Relaxed structures from a DFT study of the coincidence interface of Ir(111) with N-terminated WC-type TaN(0001)

They can include metastable forms and reference structures, such as a clean host or a free molecule. Learned potentials proposed many of the starting structures, and made any amorphous part.

A slab (Ir62N52Ta39), relaxed in r2SCAN with the first 26 atoms held:
153
Lattice="10.8748 0 0 -5.4374 9.4178 0 0 0 29.7233" pbc="T T F"
Ta 4.565 0.21 22.28
Ta 7.493 0.935 22.28
Ta -0.454 1.659 22.28
Ta 2.474 2.384 22.28
Ta 5.402 3.108 22.28
Ta 8.33 3.833 22.28
Ta 0.383 4.557 22.28
Ta 3.31 5.282 22.28
Ta 6.238 6.006 22.28
Ta -1.709 6.73 22.28
Ta 1.219 7.455 22.28
Ta 4.147 8.179 22.28
Ta -3.8 8.904 22.28
N 9.166 0.452 23.723
N 1.219 1.176 23.723
N 4.147 1.901 23.723
N 7.075 2.625 23.723
N -0.872 3.35 23.723
N 2.056 4.074 23.723
N 4.983 4.799 23.723
N -2.963 5.523 23.723
N -0.036 6.247 23.723
N 2.892 6.972 23.723
N 5.82 7.696 23.723
N -2.127 8.421 23.723
N 0.801 9.145 23.723
Ir 3.77 0.813 6.941
Ir 6.485 0.822 6.94
Ir 2.413 3.168 6.942
Ir 5.124 3.169 6.947
Ir 7.832 3.178 6.942
Ir 3.76 5.516 6.941
Ir 6.47 5.525 6.944
Ir -3.046 7.885 6.946
Ir 2.4 7.871 6.946
Ir 5.114 7.867 6.945
Ir 1.055 0.811 6.957
Ir 9.187 0.811 6.957
Ir -0.321 3.179 6.963
Ir -1.689 5.529 6.961
Ir 1.05 5.513 6.96
Ir -0.316 7.887 6.97
Ir 2.412 0.037 9.113
Ir 5.132 0.03 9.131
Ir 7.834 0.021 9.117
Ir 10.551 0.026 9.102
Ir 1.047 2.383 9.111
Ir 3.774 2.385 9.13
Ir 6.475 2.385 9.129
Ir 9.193 2.39 9.11
Ir -0.319 4.748 9.119
Ir 2.403 4.729 9.126
Ir 5.117 4.73 9.137
Ir 7.827 4.744 9.118
Ir -1.675 7.103 9.127
Ir 1.038 7.092 9.123
Ir 3.758 7.077 9.123
Ir 6.477 7.092 9.126
Ir -0.327 1.597 11.304
Ir 2.435 1.619 11.33
Ir 7.833 1.582 11.327
Ir 3.774 3.931 11.344
Ir 6.467 3.945 11.333
Ir -1.717 3.966 11.312
Ir 1.009 3.955 11.325
Ir -0.336 6.32 11.334
Ir 5.126 6.284 11.341
Ir -3.053 6.351 11.328
Ir 3.766 8.626 11.315
Ir -4.372 8.694 11.31
Ir -1.641 8.695 11.332
Ir 5.164 1.59 11.353
Ir 2.388 6.247 11.352
Ir 1.053 8.627 11.35
Ir 6.532 0.624 13.529
Ir 9.205 0.751 13.466
Ir 1.055 0.884 13.467
Ir 3.84 1.042 13.529
Ir 7.74 3.095 13.5
Ir -0.433 3.173 13.461
Ir 2.295 3.259 13.538
Ir 3.856 5.39 13.54
Ir -1.777 5.556 13.481
Ir 0.855 5.576 13.521
Ir 2.516 7.721 13.501
Ir 5.218 7.896 13.491
Ir -2.91 8.029 13.474
Ir 6.507 5.574 13.573
N 4.972 4.815 15.226
N 4.16 1.879 15.312
N 7.043 2.668 15.319
N -2.96 5.487 15.268
N 0.047 6.205 15.303
N -2.193 8.352 15.325
N 0.801 9.206 15.321
N 9.175 0.509 15.438
N 1.157 1.124 15.432
N -0.776 3.298 15.42
N 2.064 4.02 15.375
N 2.879 7.107 15.378
N 5.745 7.746 15.41
Ta 4.539 0.184 16.46
Ta 7.465 0.978 16.498
Ta 2.502 2.355 16.493
Ta 5.382 3.134 16.469
Ta 8.343 3.834 16.494
Ta 0.412 4.573 16.523
Ta 3.317 5.308 16.482
Ta 6.227 5.997 16.484
Ta -1.69 6.694 16.461
Ta 1.192 7.473 16.48
Ta -3.792 8.869 16.528
Ta -0.459 1.659 16.579
Ta 4.127 8.186 16.559
N 4.98 4.811 17.949
N 9.153 0.459 18.021
N 1.23 1.169 18.011
N 4.136 1.901 17.967
N 7.065 2.634 17.972
N -0.869 3.355 18.008
N 2.073 4.085 17.981
N -2.958 5.51 17.954
N -0.031 6.251 17.973
N 2.892 6.974 17.99
N 5.824 7.676 18.003
N -2.127 8.402 17.974
N 0.78 9.151 17.966
Ta 4.562 0.21 19.372
Ta 7.483 0.938 19.386
Ta -0.454 1.661 19.409
Ta 2.478 2.384 19.386
Ta 5.398 3.11 19.369
Ta 8.328 3.834 19.382
Ta 0.386 4.561 19.39
Ta 3.311 5.283 19.381
Ta 6.239 6.002 19.38
Ta -1.708 6.726 19.37
Ta 1.215 7.457 19.377
Ta 4.144 8.177 19.403
Ta -3.795 8.896 19.394
N 9.158 0.454 20.777
N 1.224 1.174 20.776
N 4.149 1.9 20.762
N 7.069 2.629 20.764
N -0.873 3.355 20.774
N 2.058 4.075 20.768
N 4.983 4.797 20.762
N -2.962 5.524 20.763
N -0.037 6.251 20.762
N 2.886 6.971 20.769
N 5.821 7.691 20.773
N -2.122 8.417 20.763
N 0.795 9.146 20.762

A slab (Ir63N52Ta39), relaxed in r2SCAN with the first 26 atoms held:
154
Lattice="10.8748 0 0 -5.4374 9.4178 0 0 0 29.7233" pbc="T T F"
Ta 9.201 0.485 22.28
Ta 1.254 1.21 22.28
Ta 4.182 1.934 22.28
Ta 7.109 2.659 22.28
Ta -0.838 3.383 22.28
Ta 2.09 4.108 22.28
Ta 5.018 4.832 22.28
Ta -2.929 5.556 22.28
Ta -0.001 6.281 22.28
Ta 2.927 7.005 22.28
Ta 5.855 7.73 22.28
Ta -2.092 8.454 22.28
Ta 0.836 9.179 22.28
N 4.6 0.244 23.723
N 7.528 0.968 23.723
N -0.419 1.693 23.723
N 2.509 2.417 23.723
N 5.436 3.142 23.723
N 8.364 3.866 23.723
N 0.417 4.59 23.723
N 3.345 5.315 23.723
N 6.273 6.039 23.723
N -1.674 6.764 23.723
N 1.254 7.488 23.723
N 4.182 8.213 23.723
N -3.765 8.937 23.723
Ir -0.315 1.274 6.898
Ir 2.413 1.274 6.901
Ir 5.124 1.276 6.902
Ir 7.839 1.268 6.898
Ir -1.684 3.622 6.904
Ir 1.049 3.62 6.902
Ir 3.763 3.625 6.904
Ir 6.474 3.631 6.901
Ir -3.046 5.979 6.923
Ir -0.309 5.968 6.923
Ir 2.403 5.969 6.901
Ir 5.117 5.978 6.902
Ir -4.39 8.343 6.904
Ir -1.668 8.344 6.923
Ir 1.052 8.326 6.904
Ir 3.767 8.332 6.898
Ir 1.049 0.497 9.072
Ir 3.765 0.492 9.085
Ir 6.479 0.476 9.071
Ir 9.201 0.485 9.06
Ir -0.321 2.847 9.071
Ir 2.41 2.849 9.089
Ir 5.112 2.84 9.089
Ir 7.829 2.838 9.072
Ir -1.679 5.192 9.077
Ir 1.05 5.189 9.085
Ir 3.768 5.184 9.089
Ir 6.475 5.192 9.085
Ir -0.31 7.546 9.077
Ir 2.412 7.539 9.072
Ir -3.033 7.554 9.077
Ir 5.132 7.551 9.071
Ir 6.451 2.026 11.283
Ir 1.035 2.096 11.283
Ir 3.752 2.069 11.311
Ir 9.175 2.054 11.279
Ir -0.334 4.412 11.277
Ir 2.422 4.412 11.311
Ir 5.116 4.393 11.311
Ir 7.798 4.394 11.295
Ir 1.079 6.734 11.295
Ir -1.674 6.764 11.255
Ir 3.804 6.752 11.283
Ir 6.494 6.779 11.277
Ir -0.307 9.101 11.277
Ir 2.418 9.097 11.279
Ir 5.134 9.141 11.279
Ir -3.025 9.163 11.295
Ir 7.792 1.199 13.444
Ir -0.352 1.348 13.444
Ir -3.005 6.021 13.45
Ir -0.365 5.983 13.45
Ir -1.652 8.288 13.45
Ir 3.849 8.326 13.444
Ir 5.079 1.118 13.497
Ir 2.379 1.491 13.467
Ir 6.304 3.492 13.467
Ir -1.836 3.629 13.491
Ir 0.935 3.738 13.497
Ir 2.608 5.891 13.467
Ir 5.276 6.017 13.497
Ir 1.122 8.191 13.491
Ir -4.308 8.472 13.491
N -1.674 6.764 15.228
N 4.655 0.319 15.324
N 2.516 2.33 15.307
N 5.509 3.192 15.307
N 0.455 4.505 15.324
N 3.266 5.352 15.307
N 6.18 6.049 15.324
N 7.593 1.021 15.42
N -0.407 1.61 15.42
N 8.452 3.843 15.389
N 1.23 7.575 15.389
N 4.104 8.243 15.42
N -3.829 8.873 15.389
Ta 1.282 1.178 16.515
Ta 4.193 1.958 16.475
Ta 7.123 2.698 16.515
Ta -0.805 3.371 16.521
Ta 2.105 4.085 16.475
Ta 4.992 4.83 16.475
Ta -2.933 5.57 16.475
Ta -0.011 6.271 16.475
Ta 2.886 6.997 16.515
Ta 5.828 7.707 16.521
Ta -2.079 8.451 16.475
Ta 0.829 9.213 16.521
Ta 9.201 0.485 16.572
N -1.674 6.764 17.937
N 4.604 0.246 17.971
N 7.525 0.979 18.012
N -0.409 1.689 18.012
N 2.522 2.409 17.973
N 5.437 3.157 17.973
N 8.365 3.886 17.988
N 0.417 4.586 17.971
N 3.331 5.307 17.973
N 6.269 6.042 17.971
N 1.236 7.479 17.988
N 4.173 8.205 18.012
N -3.748 8.927 17.988
Ta 9.201 0.485 19.407
Ta 1.262 1.207 19.389
Ta 4.184 1.936 19.374
Ta 7.107 2.667 19.389
Ta -0.835 3.385 19.391
Ta 2.091 4.105 19.374
Ta 5.015 4.833 19.374
Ta -2.93 5.559 19.375
Ta -0.003 6.278 19.375
Ta 2.921 6.999 19.389
Ta 5.855 7.726 19.391
Ta -2.089 8.454 19.375
Ta 0.832 9.18 19.391
N 4.597 0.246 20.764
N 7.524 0.973 20.775
N -0.414 1.694 20.775
N 2.513 2.418 20.763
N 5.433 3.145 20.763
N 8.365 3.871 20.767
N 0.421 4.591 20.764
N 3.344 5.311 20.763
N 6.272 6.036 20.764
N -1.674 6.764 20.76
N 1.249 7.486 20.767
N 4.18 8.207 20.775
N -3.761 8.934 20.767

A slab (Ir63N52Ta39), relaxed in r2SCAN with the first 26 atoms held:
154
Lattice="10.8748 0 0 -5.4374 9.4178 0 0 0 29.7233" pbc="T T F"
Ta 4.623 0.26 22.28
Ta 7.551 0.984 22.28
Ta -0.396 1.709 22.28
Ta 2.532 2.433 22.28
Ta 5.46 3.158 22.28
Ta 8.388 3.882 22.28
Ta 0.441 4.606 22.28
Ta 3.368 5.331 22.28
Ta 6.296 6.055 22.28
Ta -1.651 6.78 22.28
Ta 1.277 7.504 22.28
Ta 4.205 8.229 22.28
Ta -3.742 8.953 22.28
N 9.224 0.501 23.723
N 1.277 1.226 23.723
N 4.205 1.95 23.723
N 7.133 2.675 23.723
N -0.814 3.399 23.723
N 2.114 4.123 23.723
N 5.042 4.848 23.723
N -2.905 5.572 23.723
N 0.022 6.297 23.723
N 2.95 7.021 23.723
N 5.878 7.746 23.723
N -2.069 8.47 23.723
N 0.859 9.195 23.723
Ir 0.763 0.198 6.911
Ir 3.479 0.204 6.91
Ir 6.183 0.193 6.93
Ir 8.921 0.195 6.93
Ir -0.596 2.556 6.917
Ir 2.117 2.557 6.913
Ir 4.826 2.561 6.917
Ir 7.55 2.565 6.93
Ir -1.963 4.901 6.91
Ir 0.755 4.903 6.913
Ir 3.468 4.91 6.913
Ir 6.188 4.917 6.911
Ir -3.324 7.263 6.916
Ir -0.61 7.255 6.911
Ir 2.111 7.254 6.917
Ir 4.825 7.266 6.91
Ir 0.761 1.768 9.092
Ir 3.474 1.763 9.093
Ir 6.192 1.774 9.081
Ir 8.915 1.766 9.081
Ir -0.611 4.126 9.093
Ir 2.114 4.123 9.095
Ir 4.83 4.13 9.092
Ir 7.547 4.132 9.084
Ir -1.973 6.478 9.09
Ir 0.75 6.473 9.092
Ir 3.478 6.482 9.093
Ir 6.196 6.485 9.09
Ir -3.32 8.825 9.09
Ir -0.611 8.824 9.084
Ir 2.109 8.83 9.081
Ir 4.842 8.832 9.084
Ir 2.157 0.975 11.311
Ir 4.845 0.951 11.294
Ir 7.551 0.984 11.286
Ir 10.289 1 11.292
Ir 0.748 3.335 11.277
Ir 3.479 3.335 11.277
Ir 6.168 3.347 11.292
Ir 8.875 3.344 11.294
Ir -0.634 5.66 11.311
Ir 2.114 5.7 11.277
Ir 4.819 5.735 11.311
Ir 7.521 5.705 11.308
Ir -1.96 8.016 11.308
Ir 0.759 8.023 11.292
Ir -4.658 8.067 11.308
Ir 3.496 8.075 11.294
Ir 6.223 0.14 13.449
Ir 8.947 0.256 13.449
Ir 7.484 2.557 13.449
Ir 3.514 0.029 13.484
Ir 0.807 0.328 13.5
Ir 4.792 2.456 13.498
Ir -0.669 2.638 13.498
Ir 2.144 2.569 13.474
Ir 0.752 4.874 13.474
Ir 3.444 4.927 13.474
Ir 6.054 4.89 13.5
Ir -2.132 4.958 13.484
Ir -0.52 7.153 13.5
Ir 2.219 7.276 13.498
Ir 4.959 7.383 13.484
N 2.114 4.123 15.206
N 1.2 1.158 15.327
N 5.139 4.815 15.327
N -2.819 5.529 15.309
N 0.002 6.397 15.327
N 5.798 7.692 15.309
N -2.075 8.567 15.309
N 9.151 0.446 15.424
N 4.268 1.996 15.378
N 7.217 2.639 15.424
N -0.806 3.321 15.378
N 2.879 7.053 15.378
N 0.848 9.285 15.424
Ta 4.592 0.285 16.52
Ta -0.389 1.681 16.523
Ta 2.516 2.436 16.471
Ta 5.48 3.177 16.523
Ta 8.425 3.896 16.52
Ta 0.451 4.619 16.471
Ta 3.374 5.316 16.471
Ta 6.325 6.055 16.467
Ta -1.665 6.805 16.467
Ta 1.25 7.512 16.523
Ta 4.198 8.189 16.52
Ta -3.757 8.928 16.467
Ta 7.551 0.984 16.572
N 2.114 4.123 17.932
N 9.229 0.491 18.013
N 1.273 1.227 17.969
N 4.184 1.961 17.986
N 7.139 2.683 18.013
N -0.794 3.412 17.986
N 5.043 4.843 17.969
N -2.893 5.582 17.972
N 0.026 6.3 17.969
N 2.951 6.998 17.986
N 5.881 7.73 17.972
N -2.084 8.476 17.972
N 0.848 9.195 18.013
Ta 4.615 0.261 19.39
Ta 7.551 0.984 19.408
Ta -0.392 1.709 19.391
Ta 2.529 2.434 19.374
Ta 5.457 3.161 19.391
Ta 8.393 3.889 19.39
Ta 0.443 4.609 19.374
Ta 3.369 5.328 19.374
Ta 6.298 6.054 19.373
Ta -1.651 6.782 19.373
Ta 1.276 7.501 19.391
Ta 4.208 8.221 19.39
Ta -3.743 8.952 19.373
N 9.227 0.497 20.775
N 1.28 1.224 20.764
N 4.2 1.953 20.768
N 7.135 2.679 20.775
N -0.809 3.402 20.768
N 2.114 4.123 20.76
N 5.042 4.851 20.764
N -2.905 5.577 20.762
N 0.02 6.296 20.764
N 2.95 7.016 20.768
N 5.882 7.743 20.762
N -2.073 8.469 20.762
N 0.854 9.194 20.775

A slab (Ir64N52Ta39), relaxed in r2SCAN with the first 26 atoms held:
155
Lattice="10.8748 0 0 -5.4374 9.4178 0 0 0 29.7233" pbc="T T F"
Ta 4.604 0.276 22.28
Ta 7.531 1.001 22.28
Ta -0.416 1.725 22.28
Ta 2.512 2.45 22.28
Ta 5.44 3.174 22.28
Ta 8.368 3.899 22.28
Ta 0.421 4.623 22.28
Ta 3.349 5.347 22.28
Ta 6.277 6.072 22.28
Ta -1.67 6.796 22.28
Ta 1.257 7.521 22.28
Ta 4.185 8.245 22.28
Ta -3.762 8.97 22.28
N 9.204 0.518 23.723
N 1.257 1.242 23.723
N 4.185 1.967 23.723
N 7.113 2.691 23.723
N -0.834 3.416 23.723
N 2.094 4.14 23.723
N 5.022 4.864 23.723
N -2.925 5.589 23.723
N 0.003 6.313 23.723
N 2.931 7.038 23.723
N 5.858 7.762 23.723
N -2.089 8.487 23.723
N 0.839 9.211 23.723
Ir 0.433 0.761 6.87
Ir 3.163 0.756 6.865
Ir 5.879 0.754 6.872
Ir 8.591 0.754 6.868
Ir -0.917 3.114 6.863
Ir 1.805 3.119 6.872
Ir 4.526 3.123 6.87
Ir 7.236 3.118 6.862
Ir -2.278 5.466 6.87
Ir 0.448 5.46 6.874
Ir 3.161 5.469 6.874
Ir 5.875 5.47 6.872
Ir -3.643 7.826 6.867
Ir -0.918 7.816 6.87
Ir 1.804 7.815 6.876
Ir 4.509 7.821 6.873
Ir 0.439 2.332 9.035
Ir 3.167 2.334 9.03
Ir 5.883 2.33 9.041
Ir 8.593 2.33 9.027
Ir -0.917 4.68 9.041
Ir 7.239 4.684 9.041
Ir -2.278 7.036 9.037
Ir 5.871 7.038 9.044
Ir -3.642 9.391 9.03
Ir -0.916 9.387 9.031
Ir 1.801 9.384 9.048
Ir 1.804 4.684 9.063
Ir 4.523 4.682 9.059
Ir 0.441 7.03 9.05
Ir 3.157 7.036 9.064
Ir 4.513 9.392 9.051
Ir 4.566 1.53 11.222
Ir 1.812 1.582 11.205
Ir 9.963 1.571 11.25
Ir 4.519 6.253 11.246
Ir 7.205 6.25 11.243
Ir -2.306 8.599 11.209
Ir 5.856 8.636 11.24
Ir 7.254 1.515 11.254
Ir 0.441 3.912 11.268
Ir 3.186 3.9 11.26
Ir 5.888 3.883 11.273
Ir 8.584 3.893 11.256
Ir -0.949 6.24 11.262
Ir 1.786 6.241 11.256
Ir 0.441 8.56 11.257
Ir 3.166 8.604 11.271
Ir 3.184 0.767 13.297
Ir 5.946 0.607 13.434
Ir 8.679 0.757 13.445
Ir 0.527 0.882 13.414
Ir 7.243 3.047 13.435
Ir -0.919 3.162 13.435
Ir -2.379 5.468 13.422
Ir 3.162 5.468 13.398
Ir -1.1 7.84 13.442
Ir -3.71 7.899 13.426
Ir 4.574 2.956 13.524
Ir 1.853 3.201 13.501
Ir 5.811 5.394 13.51
Ir 0.347 5.555 13.504
Ir 1.873 7.759 13.52
Ir 4.578 7.87 13.498
N 2.876 7.081 15.25
N 5.885 7.758 15.241
N 4.188 2.047 15.343
N 2.053 4.059 15.325
N 5.071 4.904 15.323
N -1.959 8.431 15.326
N 9.116 0.578 15.394
N 1.132 1.16 15.356
N 7.132 2.77 15.416
N -0.858 3.356 15.419
N -2.787 5.562 15.392
N 0.043 6.25 15.372
N 0.806 9.379 15.353
Ta 4.578 0.3 16.517
Ta 7.505 1.018 16.544
Ta -0.426 1.693 16.539
Ta 2.497 2.417 16.493
Ta 5.424 3.213 16.508
Ta 0.439 4.601 16.507
Ta 3.34 5.359 16.453
Ta 6.305 6.096 16.475
Ta -1.63 6.808 16.535
Ta 1.252 7.56 16.477
Ta 4.178 8.237 16.464
Ta -3.731 8.939 16.477
Ta 8.375 3.91 16.551
N 2.932 7.044 17.935
N 5.864 7.754 17.944
N 9.203 0.498 17.995
N 1.258 1.226 17.984
N 4.166 1.98 17.986
N 7.1 2.706 18.011
N -0.827 3.417 18.012
N 2.095 4.144 17.962
N 5.009 4.879 17.961
N -2.923 5.597 17.998
N 0.023 6.327 17.987
N -2.084 8.49 17.989
N 0.835 9.219 17.986
Ta 4.6 0.281 19.386
Ta 7.528 1.001 19.397
Ta -0.413 1.72 19.395
Ta 2.511 2.452 19.381
Ta 5.432 3.182 19.387
Ta 8.367 3.904 19.401
Ta 0.426 4.628 19.388
Ta 3.348 5.352 19.366
Ta 6.274 6.076 19.376
Ta -1.667 6.802 19.392
Ta 1.26 7.524 19.378
Ta 4.186 8.242 19.372
Ta -3.761 8.968 19.375
N 9.204 0.512 20.769
N 1.259 1.24 20.766
N 4.182 1.971 20.767
N 7.108 2.695 20.774
N -0.83 3.416 20.774
N 2.097 4.143 20.763
N 5.018 4.872 20.762
N -2.928 5.594 20.771
N 0.008 6.316 20.768
N 2.932 7.038 20.759
N 5.857 7.763 20.76
N -2.091 8.49 20.767
N 0.837 9.211 20.769

A slab (Ir64N52Ta39), relaxed in r2SCAN with the first 26 atoms held:
155
Lattice="10.8748 0 0 -5.4374 9.4178 0 0 0 29.7233" pbc="T T F"
Ta 4.604 0.276 22.28
Ta 7.531 1.001 22.28
Ta -0.416 1.725 22.28
Ta 2.512 2.45 22.28
Ta 5.44 3.174 22.28
Ta 8.368 3.899 22.28
Ta 0.421 4.623 22.28
Ta 3.349 5.347 22.28
Ta 6.277 6.072 22.28
Ta -1.67 6.796 22.28
Ta 1.257 7.521 22.28
Ta 4.185 8.245 22.28
Ta -3.762 8.97 22.28
N 9.204 0.518 23.723
N 1.257 1.242 23.723
N 4.185 1.967 23.723
N 7.113 2.691 23.723
N -0.834 3.416 23.723
N 2.094 4.14 23.723
N 5.022 4.864 23.723
N -2.925 5.589 23.723
N 0.003 6.313 23.723
N 2.931 7.038 23.723
N 5.858 7.762 23.723
N -2.089 8.487 23.723
N 0.839 9.211 23.723
Ir 0.179 0.722 6.865
Ir 2.905 0.72 6.858
Ir 5.627 0.713 6.868
Ir 8.338 0.717 6.872
Ir -1.173 3.075 6.864
Ir 1.553 3.079 6.866
Ir 4.272 3.082 6.865
Ir 6.985 3.076 6.862
Ir -2.529 5.429 6.863
Ir 0.193 5.428 6.871
Ir 2.91 5.436 6.872
Ir 5.624 5.436 6.871
Ir -3.896 7.787 6.867
Ir -1.168 7.775 6.864
Ir 1.55 7.78 6.872
Ir 4.259 7.784 6.873
Ir 0.186 2.292 9.034
Ir 2.909 2.294 9.023
Ir 5.628 2.29 9.034
Ir 8.34 2.291 9.037
Ir -1.171 4.641 9.038
Ir 1.551 4.648 9.049
Ir 6.988 4.647 9.034
Ir -2.532 6.996 9.035
Ir -1.17 9.347 9.023
Ir -3.896 9.354 9.023
Ir 4.27 4.645 9.051
Ir 0.184 6.996 9.052
Ir 2.907 7 9.06
Ir 5.619 7.001 9.052
Ir 1.548 9.348 9.056
Ir 4.263 9.358 9.051
Ir 1.551 1.541 11.203
Ir 4.296 1.478 11.202
Ir 1.538 6.211 11.243
Ir -2.569 8.547 11.208
Ir 2.906 8.581 11.248
Ir 6.997 1.487 11.259
Ir 9.711 1.534 11.261
Ir 5.646 3.837 11.256
Ir 0.2 3.882 11.254
Ir 2.942 3.868 11.252
Ir 8.344 3.862 11.257
Ir -1.198 6.208 11.264
Ir 4.27 6.208 11.251
Ir 6.957 6.213 11.255
Ir 0.18 8.533 11.259
Ir 5.591 8.592 11.26
Ir 2.905 0.714 13.283
Ir 0.299 0.863 13.448
Ir 4.33 2.914 13.439
Ir 7.017 3.025 13.431
Ir -1.135 3.135 13.428
Ir -2.594 5.437 13.431
Ir 2.924 5.423 13.436
Ir 1.553 7.763 13.428
Ir 5.666 0.601 13.483
Ir 8.454 0.734 13.488
Ir 1.642 3.157 13.476
Ir 5.58 5.339 13.47
Ir 0.134 5.517 13.49
Ir -4.031 7.806 13.462
Ir -1.346 7.811 13.467
Ir 4.222 7.775 13.468
N 2.956 7.053 15.197
N 1.145 1.17 15.343
N 4.187 2.112 15.35
N 2.038 4.076 15.292
N 5.991 7.737 15.326
N -1.979 8.431 15.349
N 0.801 9.316 15.316
N 9.132 0.544 15.369
N 7.084 2.779 15.415
N -0.904 3.34 15.409
N 5.095 4.925 15.373
N -2.834 5.566 15.415
N 0.018 6.243 15.358
Ta 4.591 0.312 16.495
Ta 7.505 1.011 16.507
Ta -0.43 1.692 16.536
Ta 2.489 2.431 16.489
Ta 5.421 3.214 16.536
Ta 0.432 4.594 16.499
Ta 3.336 5.358 16.457
Ta 6.304 6.095 16.519
Ta -1.624 6.801 16.529
Ta 1.274 7.537 16.453
Ta 4.205 8.234 16.461
Ta -3.725 8.975 16.503
Ta 8.371 3.901 16.553
N 2.934 7.041 17.923
N 9.204 0.497 17.983
N 1.26 1.233 17.99
N 4.174 1.978 17.987
N 7.109 2.696 18.01
N -0.829 3.412 18.007
N 2.089 4.143 17.957
N 5.005 4.883 17.985
N -2.913 5.597 18.011
N 0.027 6.325 17.977
N 5.865 7.763 17.97
N -2.07 8.499 17.989
N 0.844 9.217 17.963
Ta 4.606 0.281 19.381
Ta 7.533 0.999 19.387
Ta -0.413 1.721 19.393
Ta 2.512 2.452 19.379
Ta 5.435 3.18 19.393
Ta 8.371 3.901 19.403
Ta 0.427 4.627 19.384
Ta 3.347 5.352 19.368
Ta 6.277 6.078 19.39
Ta -1.661 6.803 19.392
Ta 1.263 7.524 19.367
Ta 4.187 8.244 19.371
Ta -3.757 8.972 19.383
N 9.204 0.513 20.767
N 1.261 1.243 20.767
N 4.183 1.969 20.766
N 7.111 2.691 20.774
N -0.829 3.416 20.773
N 2.097 4.143 20.762
N 5.017 4.872 20.767
N -2.922 5.594 20.774
N 0.012 6.317 20.765
N 2.932 7.039 20.757
N 5.858 7.766 20.765
N -2.085 8.491 20.767
N 0.841 9.21 20.763
